Relaxed structures: Ba2Pd3P3

In Ba2Pd3P3, every Pd atom was replaced by Co, Ni, Cu or Au. Each began in the structure of Ba2Pd3P3, and the atoms and the lattice relaxed within its symmetry.

Ba2Pd3P3 (Immm), relaxed in HSE06:
{"group": "Immm", "cell": {"a": 4.313, "b": 4.426, "c": 34.515}, "sites": [["Ba", "4i", 0, 0, 0.1774], ["Ba", "4j", 0, 0.5, 0.4259], ["P", "4i", 0, 0, 0.287], ["P", "4i", 0, 0, 0.3525], ["P", "4j", 0, 0.5, 0.0374], ["Pd", "2a", 0, 0, 0], ["Pd", "2c", 0, 0, 0.5], ["Pd", "4j", 0, 0.5, 0.1093], ["Pd", "4j", 0, 0.5, 0.2493]]}

Ba2Co3P3 (Immm), spin-polarized, relaxed in PBEsol:
{"group": "Immm", "cell": {"a": 3.826, "b": 3.839, "c": 41.563}, "sites": [["Ba", "4i", 0, 0, 0.1768], ["Ba", "4j", 0, 0.5, 0.4317], ["Co", "2a", 0, 0, 0], ["Co", "2c", 0, 0, 0.5], ["Co", "4j", 0, 0.5, 0.1114], ["Co", "4j", 0, 0.5, 0.2501], ["P", "4i", 0, 0, 0.276], ["P", "4i", 0, 0, 0.3681], ["P", "4j", 0, 0.5, 0.0291]]}

Ba2Ni3P3 (Immm), spin-polarized, relaxed in PBEsol:
{"group": "Immm", "cell": {"a": 3.943, "b": 3.975, "c": 40.13}, "sites": [["Ba", "4i", 0, 0, 0.1766], ["Ba", "4j", 0, 0.5, 0.4311], ["Ni", "2a", 0, 0, 0], ["Ni", "2c", 0, 0, 0.5], ["Ni", "4j", 0, 0.5, 0.113], ["Ni", "4j", 0, 0.5, 0.2502], ["P", "4i", 0, 0, 0.2754], ["P", "4i", 0, 0, 0.3683], ["P", "4j", 0, 0.5, 0.0294]]}

Ba2Cu3P3 (Immm), unstable to distortion according to a learned potential, relaxed in PBEsol:
{"group": "Immm", "cell": {"a": 4.112, "b": 4.363, "c": 34.228}, "sites": [["Ba", "4i", 0, 0, 0.18], ["Ba", "4j", 0, 0.5, 0.4254], ["Cu", "2a", 0, 0, 0], ["Cu", "2c", 0, 0, 0.5], ["Cu", "4j", 0, 0.5, 0.1119], ["Cu", "4j", 0, 0.5, 0.2489], ["P", "4i", 0, 0, 0.285], ["P", "4i", 0, 0, 0.3545], ["P", "4j", 0, 0.5, 0.043]]}

Ba2Au3P3 (Immm), unstable to distortion according to a learned potential, relaxed in PBEsol:
{"group": "Immm", "cell": {"a": 4.357, "b": 4.472, "c": 36.075}, "sites": [["Au", "2a", 0, 0, 0], ["Au", "2c", 0, 0, 0.5], ["Au", "4j", 0, 0.5, 0.1111], ["Au", "4j", 0, 0.5, 0.2511], ["Ba", "4i", 0, 0, 0.1789], ["Ba", "4j", 0, 0.5, 0.4261], ["P", "4i", 0, 0, 0.2888], ["P", "4i", 0, 0, 0.3525], ["P", "4j", 0, 0.5, 0.0433]]}

Ba2Au3P3 (Immm), unstable to distortion according to a learned potential, relaxed in HSE06:
{"group": "Immm", "cell": {"a": 4.397, "b": 4.562, "c": 36.382}, "sites": [["Au", "2a", 0, 0, 0], ["Au", "2c", 0, 0, 0.5], ["Au", "4j", 0, 0.5, 0.1118], ["Au", "4j", 0, 0.5, 0.2487], ["Ba", "4i", 0, 0, 0.1796], ["Ba", "4j", 0, 0.5, 0.4262], ["P", "4i", 0, 0, 0.2891], ["P", "4i", 0, 0, 0.3522], ["P", "4j", 0, 0.5, 0.044]]}

Ba2Co3P3 (Immm), held on the lattice of Ba2Pd3P3, spin-polarized, relaxed in r2SCAN:
{"group": "Immm", "cell": {"a": 4.312, "b": 4.449, "c": 34.664}, "sites": [["Ba", "4i", 0, 0, 0.1764], ["Ba", "4j", 0, 0.5, 0.4317], ["Co", "2a", 0, 0, 0], ["Co", "2c", 0, 0, 0.5], ["Co", "4j", 0, 0.5, 0.1079], ["Co", "4j", 0, 0.5, 0.2496], ["P", "4i", 0, 0, 0.2753], ["P", "4i", 0, 0, 0.367], ["P", "4j", 0, 0.5, 0.0387]]}

Ba2Co3P3 (Immm), held on the lattice of Ba2Pd3P3, spin-polarized, relaxed in PBEsol:
{"group": "Immm", "cell": {"a": 4.251, "b": 4.382, "c": 34.334}, "sites": [["Ba", "4i", 0, 0, 0.1732], ["Ba", "4j", 0, 0.5, 0.4348], ["Co", "2a", 0, 0, 0], ["Co", "2c", 0, 0, 0.5], ["Co", "4j", 0, 0.5, 0.1045], ["Co", "4j", 0, 0.5, 0.2498], ["P", "4i", 0, 0, 0.2752], ["P", "4i", 0, 0, 0.3742], ["P", "4j", 0, 0.5, 0.0367]]}
